Relaxed structures from a DFT study of Re on Sc's site in ScAl7N8 (Cm)

They can include metastable forms and reference structures, such as a clean host or a free molecule. Learned potentials proposed many of the starting structures, and made any amorphous part.

A periodic cell (Al28N32ReSc3, charge +4), relaxed in r2SCAN:
64
Lattice="-5.0116 6.3218 5.4805 5.0116 6.3218 -5.4805 -5.0257 6.3218 -5.484" pbc="T T T"
Al 0.058 11.076 -8.13
N -0.627 9.516 -7.455
Al -2.502 9.497 -7.342
Al -2.46 12.643 -7.296
N -0.534 12.643 -7.291
Re -5.003 6.326 -5.479
Al 0.003 6.322 -5.467
N 1.952 6.321 -5.466
N -3.027 9.486 -5.475
Sc -0.027 9.497 -5.495
N 2.067 9.459 -5.474
Al -4.938 9.556 -5.527
N -2.975 12.643 -5.484
Al -4.939 15.731 -5.526
N -3.027 15.801 -5.475
N -5.545 7.835 -4.597
N -5.544 17.455 -4.599
N -0.616 7.802 -4.513
Al 2.427 7.899 -4.544
Al -2.454 7.992 -4.479
N -5.601 10.92 -4.492
Al -2.471 11.105 -4.532
N -0.586 11.171 -4.458
Al -2.471 14.182 -4.532
N -5.601 14.367 -4.492
Al 0.073 10.987 -2.759
N -3.083 4.727 -2.723
Al 0.028 4.782 -2.739
N 1.949 4.759 -2.742
N -3.083 7.915 -2.722
Al 0.027 7.861 -2.739
N 1.948 7.884 -2.742
Al -4.98 11.023 -2.742
N -3.061 11.059 -2.714
N -3.061 14.227 -2.714
Al -4.98 14.263 -2.742
Al -4.954 7.889 -2.648
N -5.638 9.449 -1.974
Al -7.43 12.643 -1.957
N -0.613 6.321 -1.928
Al -7.513 9.467 -1.861
Al -2.438 3.15 -1.815
N -0.521 3.171 -1.828
Al -2.486 6.321 -1.829
Al -2.438 9.493 -1.815
N -0.521 9.472 -1.828
N -5.554 12.643 -1.828
Al -2.637 12.643 -1.824
N -0.55 12.643 -1.736
N -3.008 6.321 0.022
Sc -0.024 6.322 0.02
Sc -5.039 9.467 -0.014
N -2.945 9.506 0.006
N -8.18 12.642 -0.005
Al -4.958 6.321 0.053
Al -2.457 4.713 0.931
Al -2.457 7.929 0.931
Al -2.584 11.065 0.936
N -5.597 7.793 1.023
Al -7.464 10.973 1.002
N -5.626 11.163 0.967
Al -4.938 7.977 2.722
N -3.068 4.749 2.76
N -3.068 7.893 2.76

A periodic cell (Al28N32ReSc3, charge +2, atomic moments summing to 1.8 μB), relaxed in r2SCAN:
64
Lattice="-5.0116 6.3218 5.4805 5.0116 6.3218 -5.4805 -5.0257 6.3218 -5.484" pbc="T T T"
Al 0.05 11.061 -8.175
N -0.629 9.503 -7.442
Al -2.51 9.49 -7.334
Al -2.454 12.643 -7.303
N -0.53 12.643 -7.303
N -3.107 6.321 -5.479
Al 0.036 6.322 -5.46
N 2.009 6.321 -5.464
Re 4.943 6.322 -5.479
Al -4.953 9.518 -5.493
N -3.023 9.484 -5.472
Sc -0.026 9.491 -5.488
N 2.06 9.474 -5.479
N -2.965 12.643 -5.484
Al -4.953 15.768 -5.494
N -3.023 15.803 -5.472
N -0.605 7.799 -4.512
N -5.568 7.928 -4.542
Al -2.477 7.914 -4.523
Al 2.5 7.921 -4.535
N -5.602 10.942 -4.494
Al -2.47 11.088 -4.535
N -0.586 11.167 -4.47
Al -2.47 14.198 -4.535
N -5.602 14.345 -4.494
N -5.568 17.359 -4.543
N -3.075 4.729 -2.725
Al 0.025 4.77 -2.742
N 1.942 4.757 -2.735
Al -4.961 7.904 -2.694
N -3.075 7.914 -2.725
Al 0.025 7.872 -2.743
N 1.942 7.886 -2.735
Al -4.989 11.036 -2.736
Al 0.06 11.035 -2.743
N -3.073 11.056 -2.719
N -3.073 14.231 -2.719
Al -4.989 14.25 -2.736
N -5.642 9.461 -1.961
N -0.616 6.322 -1.932
Al -7.522 9.475 -1.854
Al -7.462 12.643 -1.86
Al -2.438 3.158 -1.823
N -0.519 3.165 -1.827
Al -2.494 6.321 -1.837
Al -2.439 9.485 -1.823
N -0.52 9.478 -1.827
N -5.553 12.643 -1.816
Al -2.561 12.643 -1.844
N -0.59 12.643 -1.849
Al -4.97 6.321 0.037
N -3.018 6.321 0.017
Sc -0.013 6.322 0.01
Sc -5.038 9.473 -0.007
N -2.952 9.491 0.002
Al -2.459 4.723 0.94
Al -2.459 7.92 0.94
Al -2.511 11.043 0.945
N -5.597 7.797 1.011
Al -7.488 11.051 0.957
N -5.617 11.165 0.969
Al -4.952 7.929 2.737
N -3.066 4.754 2.76
N -3.066 7.89 2.76

A periodic cell (Al28N32ReSc3), relaxed in r2SCAN:
64
Lattice="-5.0116 6.3218 5.4805 5.0116 6.3218 -5.4805 -5.0257 6.3218 -5.484" pbc="T T T"
Al 0.078 11.047 -8.197
N -0.612 9.494 -7.426
Al -2.491 9.494 -7.335
Al -2.428 12.643 -7.319
N -0.505 12.643 -7.31
N -3.134 6.322 -5.472
Al 0.05 6.321 -5.458
N 2.026 6.321 -5.475
Re 4.661 6.323 -5.476
Al -4.926 9.502 -5.473
N -2.998 9.498 -5.477
Sc -0.017 9.47 -5.477
N 2.066 9.475 -5.481
Sc -5.002 12.643 -5.483
N -2.928 12.643 -5.487
Al -4.927 15.784 -5.473
N -2.998 15.789 -5.477
Al -2.519 7.865 -4.551
N -0.613 7.789 -4.503
Al 2.59 7.922 -4.537
N -5.554 8.04 -4.478
N -5.585 10.964 -4.501
Al -2.444 11.082 -4.532
N -0.562 11.158 -4.482
Al -2.444 14.205 -4.532
N -5.585 14.322 -4.501
N -5.555 17.247 -4.479
N -3.045 4.725 -2.711
Al 0.034 4.765 -2.746
N 1.948 4.759 -2.737
Al -4.933 7.918 -2.716
N -3.045 7.918 -2.71
Al 0.034 7.877 -2.746
N 1.949 7.884 -2.737
Al -4.987 11.045 -2.733
N -3.074 11.051 -2.726
Al 0.083 11.064 -2.735
Al -4.987 14.242 -2.733
N -3.074 14.236 -2.726
N -0.604 12.643 -1.974
N -0.602 6.321 -1.932
Al -7.502 9.471 -1.854
N -5.623 9.471 -1.946
Al -2.495 12.643 -1.861
Al -2.419 3.152 -1.82
N -0.498 3.158 -1.825
Al -2.481 6.321 -1.837
Al -2.419 9.491 -1.819
N -0.498 9.484 -1.825
Al -7.505 12.643 -1.795
N -5.559 12.643 -1.81
Al -4.959 6.321 0.032
N -3.009 6.322 0.017
Sc -5.029 9.495 0.004
N -2.946 9.489 0
Al -2.443 4.722 0.938
Al -2.443 7.921 0.938
Al -2.422 11.042 0.944
Al -7.531 11.1 0.929
N -5.574 7.806 0.998
N -5.625 11.176 0.977
Al -4.929 7.9 2.746
N -3.041 4.744 2.753
N -3.041 7.898 2.753

A periodic cell (Al28N32ReSc3, atomic moments summing to 1.6 μB), relaxed in r2SCAN:
64
Lattice="-5.0116 6.3218 5.4805 5.0116 6.3218 -5.4805 -5.0257 6.3218 -5.484" pbc="T T T"
Al 0.065 11.071 -8.178
N -0.618 9.497 -7.417
Al -2.498 9.49 -7.321
Al -2.431 12.643 -7.298
N -0.514 12.643 -7.269
N -3.065 6.322 -5.484
Al 0.046 6.321 -5.453
N 2.043 6.322 -5.482
Al -4.955 9.434 -5.455
N -3.018 9.479 -5.467
Sc 0 9.458 -5.48
N 2.084 9.461 -5.473
Sc -5.014 12.643 -5.467
N -2.94 12.643 -5.472
N -3.017 15.808 -5.468
Al -4.955 15.853 -5.454
N -0.606 7.788 -4.492
Al -2.51 7.871 -4.539
Al 2.594 7.911 -4.521
N -5.587 10.939 -4.504
Al -2.455 11.069 -4.54
N -0.568 11.137 -4.497
Al -2.455 14.217 -4.54
N -5.587 14.348 -4.504
N -5.553 7.941 -4.439
N -5.553 17.346 -4.439
Al 0.08 11.034 -2.752
N -3.05 4.73 -2.701
Al 0.033 4.767 -2.73
N 1.945 4.76 -2.722
Al -4.946 7.894 -2.698
N -3.05 7.913 -2.701
Al 0.033 7.875 -2.731
N 1.946 7.883 -2.722
Al -4.992 11.028 -2.741
N -3.083 11.039 -2.733
N -3.083 14.248 -2.733
Al -4.993 14.259 -2.741
N -0.649 12.643 -2.085
N -0.603 6.321 -1.918
N -5.629 9.468 -1.937
Al -2.559 12.643 -1.889
Al -2.421 3.157 -1.819
N -0.507 3.163 -1.822
Al -2.482 6.321 -1.827
Al -7.508 9.475 -1.841
Al -2.42 9.486 -1.819
N -0.506 9.48 -1.822
Al -7.479 12.643 -1.812
N -5.537 12.643 -1.818
Re -0.2 12.643 -0.224
Al -4.964 6.321 0.047
N -3.006 6.322 0.029
Sc -5.012 9.506 0.001
N -2.927 9.504 0.007
Al -2.439 4.715 0.938
Al -2.439 7.928 0.938
Al -7.521 11.094 0.941
N -5.579 7.827 0.983
Al -2.417 11.054 0.959
N -5.617 11.177 0.989
N -3.04 4.745 2.748
Al -4.932 7.931 2.729
N -3.041 7.897 2.748

A periodic cell (Al28N32ReSc3, charge -2, atomic moments summing to 1.7 μB), relaxed in r2SCAN:
64
Lattice="-5.0116 6.3218 5.4805 5.0116 6.3218 -5.4805 -5.0257 6.3218 -5.484" pbc="T T T"
Al 0.025 11.103 -8.298
N -0.593 9.503 -7.495
Al -2.466 9.522 -7.387
Al -2.449 12.658 -7.303
N -0.532 12.64 -7.241
Al -4.879 9.32 -5.55
Sc -0.136 9.51 -5.507
N 1.97 9.473 -5.506
N -2.857 9.613 -5.529
N -2.95 12.672 -5.474
Al -4.992 15.848 -5.466
N -3.029 15.781 -5.464
Re -4.875 6.807 -5.42
Al -2.616 7.891 -4.641
N -0.641 7.811 -4.515
Al 2.382 7.898 -4.532
N -5.565 10.884 -4.537
Al -2.425 11.132 -4.528
Al -2.436 14.212 -4.516
N -5.58 14.306 -4.536
N -5.601 17.324 -4.549
N -0.551 11.191 -4.442
N -5.846 8.03 -4.306
Al 0.023 4.794 -2.77
N 1.942 4.792 -2.762
Al -4.981 11.012 -2.763
Al -4.967 14.246 -2.772
N -3.087 4.748 -2.748
Al -4.984 7.89 -2.689
N -3.074 7.935 -2.714
Al -0.028 7.894 -2.748
N 1.869 7.891 -2.693
N -3.072 11.058 -2.732
Al 0.06 11.07 -2.691
N -3.058 14.228 -2.717
N -0.564 3.262 -1.876
Al -2.511 6.329 -1.864
N -0.638 6.333 -1.948
N -5.627 9.479 -1.891
Al -7.444 12.635 -1.891
N -5.534 12.638 -1.893
N -0.596 12.572 -1.868
Al -2.46 3.185 -1.832
Al -7.517 9.471 -1.838
Al -2.433 9.495 -1.833
N -0.527 9.477 -1.831
Al -2.484 12.631 -1.808
N -7.872 12.556 -0.098
N -2.994 6.31 0.013
Sc -0.001 6.28 -0.013
N -2.939 9.493 -0.011
Al -5.06 12.647 -0.016
N -3.128 12.641 -0.008
Al -4.951 6.337 0.084
Sc -5.008 9.47 0.052
Al -2.436 4.668 0.913
Al -2.436 7.927 0.923
Al -7.506 11.063 0.917
Al -2.416 11.097 0.897
N -5.619 11.163 0.965
N -5.566 7.806 1.076
N -3.043 4.727 2.724
N -3.025 7.909 2.724
Al -4.942 7.882 2.954

A periodic cell (Al28N32ReSc3, charge -4, atomic moments summing to 1.2 μB), relaxed in r2SCAN:
64
Lattice="-5.0116 6.3218 5.4805 5.0116 6.3218 -5.4805 -5.0257 6.3218 -5.484" pbc="T T T"
Al 0.035 11.143 -8.326
N -0.615 9.533 -7.47
Al -2.488 9.509 -7.356
Al -2.444 12.645 -7.288
N -0.527 12.644 -7.242
Al -0.301 6.321 -5.475
N 1.717 6.319 -5.471
Al -4.925 9.235 -5.489
Sc -0.087 9.527 -5.476
N 1.987 9.454 -5.499
N -2.935 9.559 -5.48
Sc -5.033 12.637 -5.458
N -2.951 12.648 -5.457
N -2.953 15.742 -5.476
Al -4.94 16.02 -5.484
Al 2.437 7.84 -4.57
N -5.574 10.871 -4.579
N -5.575 14.403 -4.577
N -5.776 7.889 -4.509
Al -2.543 7.893 -4.549
Al -2.433 11.107 -4.499
Al -2.435 14.188 -4.496
N -5.755 17.395 -4.517
N -0.597 7.893 -4.434
N -0.551 11.193 -4.394
Al -4.975 7.822 -2.85
Al -5.017 11.002 -2.797
Al -5.014 14.281 -2.794
N -3.058 4.704 -2.678
Al 0.013 4.728 -2.703
N 1.909 4.78 -2.703
N -3.055 7.945 -2.671
Al 0.009 7.912 -2.703
N 1.904 7.868 -2.698
N -3.12 11.038 -2.734
N -3.118 14.249 -2.731
Al 0.068 11.17 -2.537
N -5.628 9.43 -1.984
N -5.551 12.642 -2
N -0.623 6.32 -1.918
Al -7.502 9.46 -1.872
Al -7.53 12.645 -1.904
Al -2.448 3.133 -1.808
N -0.541 3.147 -1.806
Al -2.505 6.323 -1.85
Al -2.445 9.515 -1.809
N -0.537 9.498 -1.807
Al -2.632 12.642 -1.773
N -0.816 12.641 -1.83
N -7.357 12.639 -0.067
N -2.986 6.32 0.019
Sc -5.083 9.437 0.006
N -3.012 9.512 -0.018
Re -9.428 12.657 -0.022
Al -4.95 6.325 0.091
Al -2.432 4.658 0.895
Al -2.432 7.979 0.893
Al -7.545 11.074 0.935
Al -2.559 11.126 0.908
N -5.604 11.068 1.046
N -5.564 7.778 1.09
N -3.024 4.697 2.674
N -3.018 7.948 2.671
Al -4.937 7.794 2.958

A periodic cell (Al28N32ReSc3, charge -3, atomic moments summing to 0.6 μB), relaxed in r2SCAN:
64
Lattice="-5.0116 6.3218 5.4805 5.0116 6.3218 -5.4805 -5.0257 6.3218 -5.484" pbc="T T T"
Al 0.038 11.127 -8.322
N -0.622 9.524 -7.466
Al -2.498 9.509 -7.357
Al -2.446 12.647 -7.293
N -0.529 12.641 -7.259
Al -2.512 15.793 -7.34
Re -4.381 6.338 -5.497
Al -0.256 6.316 -5.473
N 1.748 6.32 -5.47
Al -4.954 9.286 -5.484
N -2.974 9.541 -5.476
Sc -0.056 9.52 -5.491
N 2.011 9.45 -5.481
Sc -5.043 12.627 -5.464
N -2.963 12.65 -5.465
N -2.997 15.768 -5.467
Al -4.978 15.954 -5.466
Al 2.474 7.836 -4.569
N -5.595 10.879 -4.554
N -5.59 14.375 -4.56
N -5.719 7.859 -4.535
Al -2.501 7.93 -4.52
Al -2.457 11.104 -4.512
Al -2.456 14.197 -4.505
N -5.721 17.387 -4.532
N -0.592 7.886 -4.445
N -0.576 11.183 -4.432
Al -4.99 7.836 -2.826
Al -5.009 11.008 -2.783
Al -5.004 14.272 -2.784
N -3.058 4.697 -2.656
Al 0.018 4.732 -2.709
N 1.915 4.781 -2.711
N -3.069 7.943 -2.679
Al 0.021 7.908 -2.707
N 1.916 7.874 -2.707
N -3.11 11.044 -2.732
N -3.107 14.242 -2.723
Al 0.024 11.142 -2.614
N -5.646 9.439 -1.979
N -5.552 12.641 -1.973
N -0.625 6.323 -1.925
Al -7.504 12.677 -1.918
Al -2.441 3.13 -1.799
N -0.534 3.146 -1.807
Al -2.508 6.321 -1.843
Al -2.449 9.512 -1.811
N -0.535 9.498 -1.809
Al -2.591 12.642 -1.772
N -0.756 12.632 -1.827
N -7.398 12.648 -0.058
N -3.002 6.32 0.022
Sc -5.069 9.444 0.003
N -2.999 9.509 -0.018
Al -4.965 6.327 0.07
Al -2.453 4.671 0.917
Al -2.446 7.97 0.897
Al -2.533 11.122 0.906
Al -7.538 11.072 0.976
N -5.611 11.076 1.038
N -5.583 7.782 1.067
N -3.063 4.727 2.706
N -3.034 7.95 2.672
Al -4.951 7.809 2.914

A periodic cell (Al28N32ReSc3, charge -3, atomic moments summing to 2.1 μB), relaxed in r2SCAN:
64
Lattice="-5.0116 6.3218 5.4805 5.0116 6.3218 -5.4805 -5.0257 6.3218 -5.484" pbc="T T T"
Al 0.019 11.114 -8.281
N -0.622 9.509 -7.462
Al -2.499 9.5 -7.346
Al -2.455 12.647 -7.287
N -0.535 12.642 -7.24
N 1.762 6.319 -5.479
Re -4.489 6.369 -5.457
Al -4.933 9.228 -5.475
Sc -0.085 9.505 -5.478
N 1.992 9.455 -5.489
N -2.948 9.551 -5.481
Sc -5.044 12.629 -5.457
N -2.963 12.652 -5.457
N -2.989 15.766 -5.471
Al -4.964 15.995 -5.468
Al 2.435 7.844 -4.551
Al -2.56 7.879 -4.577
N -5.578 10.866 -4.559
N -5.583 14.392 -4.558
N -5.777 7.879 -4.457
Al -2.444 11.102 -4.515
Al -2.449 14.201 -4.514
N -5.738 17.399 -4.487
N -0.612 7.866 -4.442
N -0.562 11.184 -4.428
Al -4.995 7.853 -2.791
Al -4.978 10.999 -2.794
Al -4.976 14.279 -2.793
N -3.074 4.713 -2.688
Al 0.007 4.738 -2.703
N 1.906 4.773 -2.702
N -3.073 7.937 -2.681
Al 0 7.902 -2.704
N 1.895 7.878 -2.691
N -3.082 11.044 -2.727
N -3.082 14.245 -2.727
Al 0.042 11.124 -2.621
N -5.638 9.455 -1.962
Al -7.412 12.642 -1.963
N -5.5 12.641 -1.998
N -0.634 6.32 -1.914
Al -7.518 9.471 -1.855
N -0.703 12.637 -1.858
Al -2.447 3.145 -1.806
N -0.542 3.15 -1.807
Al -2.514 6.323 -1.846
Al -2.444 9.502 -1.81
N -0.537 9.497 -1.808
Al -2.56 12.644 -1.777
N -7.412 12.634 -0.149
N -2.992 6.318 0.026
Sc -5.07 9.464 0.011
N -2.997 9.509 -0.007
Al -5.263 12.642 -0.001
Al -4.955 6.325 0.078
Al -2.438 4.661 0.908
Al -2.44 7.969 0.907
Al -7.557 11.095 0.916
Al -2.547 11.125 0.923
N -5.62 11.096 1.041
N -5.577 7.791 1.053
N -3.049 4.727 2.702
N -3.044 7.916 2.698
Al -4.966 7.84 2.878

A periodic cell (Al28N32ReSc3, charge -1, atomic moments summing to 0.9 μB), relaxed in r2SCAN:
64
Lattice="-5.0116 6.3218 5.4805 5.0116 6.3218 -5.4805 -5.0257 6.3218 -5.484" pbc="T T T"
Al 0.025 11.09 -8.207
N -0.638 9.515 -7.421
Al -2.51 9.51 -7.327
Al -2.447 12.65 -7.28
Al -2.523 15.798 -7.308
N -0.535 12.642 -7.236
Al -0.039 6.318 -5.452
N 1.897 6.328 -5.463
Al -4.987 9.346 -5.492
N 2.062 9.448 -5.463
N -3.033 9.476 -5.466
Sc -0.019 9.458 -5.485
Sc -5.041 12.632 -5.463
N -2.962 12.643 -5.456
N -3.03 15.803 -5.454
Al -4.98 15.911 -5.46
N -2.967 6.308 -5.402
N -0.624 7.803 -4.477
N -5.593 7.86 -4.468
Al -2.513 7.882 -4.514
Al 2.558 7.87 -4.526
N -5.605 10.905 -4.521
Al -2.483 11.065 -4.528
N -0.586 11.127 -4.489
Al -2.471 14.213 -4.512
N -5.593 14.359 -4.528
N -5.554 17.408 -4.468
N -3.088 4.728 -2.68
Al 0.021 4.782 -2.735
N 1.934 4.782 -2.718
Al -4.998 7.869 -2.718
N -3.095 7.913 -2.693
Al 0.017 7.874 -2.724
N 1.927 7.884 -2.711
Al -5.049 11.017 -2.749
N -3.141 11.027 -2.732
Al 0.041 11.011 -2.73
Al -5.045 14.266 -2.75
N -3.135 14.253 -2.719
N -0.821 12.603 -2.12
N -0.63 6.328 -1.918
N -5.659 9.45 -1.936
Al -2.452 3.16 -1.812
N -0.549 3.214 -1.841
Al -2.511 6.32 -1.825
Al -2.457 9.487 -1.82
N -0.546 9.453 -1.83
N -5.594 12.643 -1.836
Al -2.686 12.635 -1.844
Al -7.581 12.674 -1.783
N -3.018 6.326 0.036
Sc -5.027 9.494 0.011
N -2.939 9.527 0.005
Al -4.982 6.324 0.075
Al -2.453 4.703 0.938
Al -2.44 7.952 0.926
Al -2.413 11.108 0.943
N -5.584 7.826 1.031
Al -7.531 11.073 0.98
N -5.637 11.157 0.997
N -3.069 4.739 2.744
N -3.022 7.944 2.715
Al -4.925 7.941 2.81
Re -5.017 6.391 5.019

A periodic cell (Al28N32ReSc3, charge -1, atomic moments summing to 2.3 μB), relaxed in r2SCAN:
64
Lattice="-5.0116 6.3218 5.4805 5.0116 6.3218 -5.4805 -5.0257 6.3218 -5.484" pbc="T T T"
Al -0.004 11.086 -8.229
N -0.647 9.505 -7.431
Al -2.524 9.492 -7.326
Al -2.455 12.644 -7.284
N -0.542 12.643 -7.25
Al -2.525 15.799 -7.315
Al -0.031 6.326 -5.458
N 1.904 6.326 -5.468
Al -4.991 9.356 -5.485
N 2.058 9.449 -5.475
N -3.031 9.488 -5.463
Sc -0.021 9.479 -5.487
N -2.969 12.643 -5.461
N -3.035 15.807 -5.457
Al -4.995 15.917 -5.47
N -2.879 6.337 -5.419
N -0.603 7.818 -4.48
Al -2.484 7.917 -4.508
Al 2.549 7.873 -4.525
N -5.604 10.919 -4.525
Al -2.479 11.073 -4.527
N -0.587 11.137 -4.473
Al -2.48 14.211 -4.522
N -5.605 14.358 -4.528
N -5.628 17.385 -4.49
N -5.606 7.904 -4.448
Al -5.036 11.02 -2.753
Al -5.033 14.261 -2.758
N -3.105 4.731 -2.71
Al 0.014 4.77 -2.727
N 1.921 4.769 -2.714
Al -5.005 7.887 -2.713
N -3.098 7.919 -2.701
Al 0.014 7.881 -2.723
N 1.922 7.88 -2.706
N -3.133 11.033 -2.73
Al 0.037 11.048 -2.691
N -3.126 14.245 -2.725
N -0.78 12.601 -2.053
N -0.642 6.325 -1.929
N -5.66 9.463 -1.926
Al -2.463 3.159 -1.824
N -0.561 3.194 -1.841
Al -2.523 6.322 -1.836
Al -2.461 9.489 -1.818
N -0.552 9.461 -1.829
Al -7.531 12.649 -1.817
N -5.58 12.644 -1.847
Al -2.634 12.634 -1.84
N -3.026 6.318 0.026
Sc -0.022 6.316 0.012
Sc -5.039 9.483 0.019
N -2.963 9.508 0.003
Al -4.989 6.318 0.071
Al -2.454 4.699 0.931
Al -2.458 7.939 0.929
Al -2.461 11.092 0.942
N -5.601 7.813 1.025
Al -7.507 11.069 0.965
N -5.623 11.16 0.998
N -3.061 4.733 2.734
N -3.055 7.912 2.728
Al -4.974 7.891 2.825
Re -4.854 6.392 5.137

A periodic cell (Al28N32ReSc3, charge -1, atomic moments summing to 4 μB), relaxed in r2SCAN:
64
Lattice="-5.0116 6.3218 5.4805 5.0116 6.3218 -5.4805 -5.0257 6.3218 -5.484" pbc="T T T"
Al 0.003 11.08 -8.247
N -0.651 9.501 -7.433
Al -2.529 9.487 -7.328
Al -2.462 12.644 -7.299
N -0.548 12.644 -7.278
Al -2.528 15.802 -7.329
N -2.72 6.323 -5.479
Al -0.054 6.323 -5.459
N 1.874 6.323 -5.465
Al -5 9.42 -5.471
N -3.035 9.49 -5.461
Sc -0.039 9.503 -5.485
N 2.027 9.477 -5.487
N -2.975 12.644 -5.474
N -3.035 15.799 -5.462
Al -4.999 15.868 -5.471
Al 2.5 7.887 -4.552
N -0.583 7.835 -4.478
Al -2.465 7.907 -4.524
N -5.681 7.979 -4.493
N -5.618 10.944 -4.518
Al -2.484 11.085 -4.522
N -0.599 11.162 -4.461
Al -2.483 14.204 -4.522
N -5.618 14.344 -4.518
N -5.682 17.309 -4.492
Al -5.009 7.886 -2.766
Al -5.013 11.028 -2.753
Al -5.013 14.261 -2.754
N -3.094 4.725 -2.723
Al 0.015 4.755 -2.722
N 1.916 4.761 -2.714
N -3.095 7.92 -2.722
Al 0.016 7.888 -2.722
N 1.917 7.884 -2.713
N -3.114 11.04 -2.725
Al 0.014 11.097 -2.672
N -3.114 14.247 -2.725
N -5.661 9.466 -1.953
N -0.646 6.322 -1.936
Al -7.461 12.644 -1.855
N -5.547 12.644 -1.867
N -0.738 12.644 -1.944
Al -2.463 3.157 -1.822
N -0.551 3.169 -1.824
Al -2.528 6.322 -1.846
Al -2.463 9.487 -1.821
N -0.55 9.475 -1.824
Al -2.586 12.644 -1.816
Re -9.793 12.644 -0.055
N -3.038 6.322 0.016
Sc -0.026 6.322 0.005
Sc -5.051 9.463 -0.004
N -2.985 9.489 -0.006
Al -4.996 6.322 0.052
Al -2.475 4.71 0.933
Al -2.475 7.934 0.933
Al -2.512 11.08 0.928
N -5.611 7.803 1.019
Al -7.477 11.06 0.956
N -5.594 11.132 1.002
N -3.079 4.751 2.741
N -3.079 7.894 2.742
Al -4.998 7.869 2.808

A periodic cell (Al28N32ReSc3, charge +1, atomic moments summing to 0.9 μB), relaxed in r2SCAN:
64
Lattice="-5.0116 6.3218 5.4805 5.0116 6.3218 -5.4805 -5.0257 6.3218 -5.484" pbc="T T T"
Al 0.074 11.059 -8.183
N -0.616 9.502 -7.433
Al -2.496 9.493 -7.328
Al -2.436 12.645 -7.308
N -0.512 12.645 -7.301
N -3.109 6.322 -5.479
Al 0.052 6.322 -5.455
N 2.061 6.32 -5.467
Al -4.937 9.49 -5.471
N -3.008 9.489 -5.472
Sc -0.018 9.478 -5.482
N 2.066 9.474 -5.479
Sc -5.015 12.642 -5.476
N -2.94 12.645 -5.483
Al -4.938 15.79 -5.472
N -3.01 15.8 -5.472
N -0.603 7.792 -4.504
Al -2.501 7.883 -4.542
Al 2.562 7.933 -4.527
N -5.556 7.962 -4.505
N -5.589 10.947 -4.499
Al -2.454 11.082 -4.537
N -0.57 11.162 -4.477
Al -2.454 14.206 -4.537
N -5.589 14.337 -4.498
N -5.565 17.317 -4.491
N -3.05 4.728 -2.717
Al 0.031 4.768 -2.737
N 1.945 4.757 -2.729
Al -4.939 7.906 -2.716
N -3.05 7.917 -2.715
Al 0.032 7.877 -2.739
N 1.946 7.887 -2.732
Al -4.985 11.036 -2.737
Al 0.081 11.042 -2.747
N -3.069 11.052 -2.724
N -3.07 14.237 -2.724
Al -4.986 14.251 -2.736
N -5.628 9.462 -1.957
N -0.604 6.323 -1.928
Al -7.508 9.473 -1.85
Al -2.541 12.644 -1.866
N -0.594 12.653 -1.934
Al -2.423 3.158 -1.82
N -0.504 3.159 -1.82
Al -2.482 6.323 -1.835
Al -2.423 9.486 -1.82
N -0.503 9.489 -1.819
Al -7.477 12.642 -1.82
N -5.543 12.643 -1.81
Re -0.206 12.616 -0.062
Al -4.961 6.323 0.034
N -3.008 6.321 0.02
Sc -5.029 9.486 -0.006
N -2.944 9.49 0.002
Al -2.445 4.723 0.938
Al -2.445 7.919 0.939
Al -7.507 11.083 0.937
N -5.581 7.807 1.002
Al -2.463 11.03 0.956
N -5.611 11.172 0.976
Al -4.929 7.932 2.732
N -3.047 4.749 2.755
N -3.045 7.895 2.756

A periodic cell (Al28N32ReSc3, charge +1, atomic moments summing to 2.6 μB), relaxed in r2SCAN:
64
Lattice="-5.0116 6.3218 5.4805 5.0116 6.3218 -5.4805 -5.0257 6.3218 -5.484" pbc="T T T"
Al 0.049 11.076 -8.177
N -0.619 9.5 -7.428
Al -2.502 9.489 -7.326
Al -2.443 12.643 -7.295
N -0.525 12.643 -7.271
Al 0.045 6.322 -5.463
N 2.017 6.321 -5.476
Al -4.962 9.459 -5.471
N -3.023 9.474 -5.467
Sc -0.001 9.473 -5.486
N 2.084 9.463 -5.475
Sc -5.026 12.644 -5.467
N -2.953 12.643 -5.474
Al -4.962 15.828 -5.472
N -3.022 15.814 -5.466
N -0.597 7.795 -4.501
N -5.57 7.903 -4.475
Al -2.477 7.895 -4.526
Al 2.545 7.906 -4.522
N -5.586 10.932 -4.501
Al -2.459 11.075 -4.54
N -0.573 11.146 -4.487
Al -2.46 14.211 -4.54
N -5.586 14.355 -4.502
N -5.572 17.383 -4.476
N -3.066 4.731 -2.718
Al 0.03 4.769 -2.731
N 1.942 4.758 -2.724
Al -4.963 7.889 -2.696
N -3.066 7.912 -2.717
Al 0.03 7.874 -2.732
N 1.942 7.884 -2.723
Al -4.981 11.029 -2.74
N -3.069 11.047 -2.727
Al 0.071 11.039 -2.749
N -3.069 14.24 -2.727
Al -4.981 14.258 -2.74
N -0.6 12.643 -1.975
N -0.61 6.322 -1.922
N -5.631 9.465 -1.946
Al -7.448 12.643 -1.861
Al -2.545 12.643 -1.865
Al -2.428 3.158 -1.824
N -0.512 3.161 -1.823
Al -2.489 6.322 -1.833
Al -7.514 9.476 -1.846
Al -2.428 9.485 -1.824
N -0.513 9.481 -1.824
N -5.532 12.644 -1.828
Re -0.035 12.643 -0.11
Al -4.964 6.321 0.047
N -3.005 6.322 0.025
Sc -5.014 9.491 -0.006
N -2.929 9.503 0.005
N -8.052 12.644 -0.026
Al -2.441 4.716 0.938
Al -2.441 7.928 0.937
N -5.585 7.818 0.993
Al -7.487 11.071 0.954
Al -2.468 11.059 0.958
N -5.607 11.171 0.98
N -3.048 4.749 2.75
Al -4.941 7.924 2.731
N -3.049 7.894 2.75
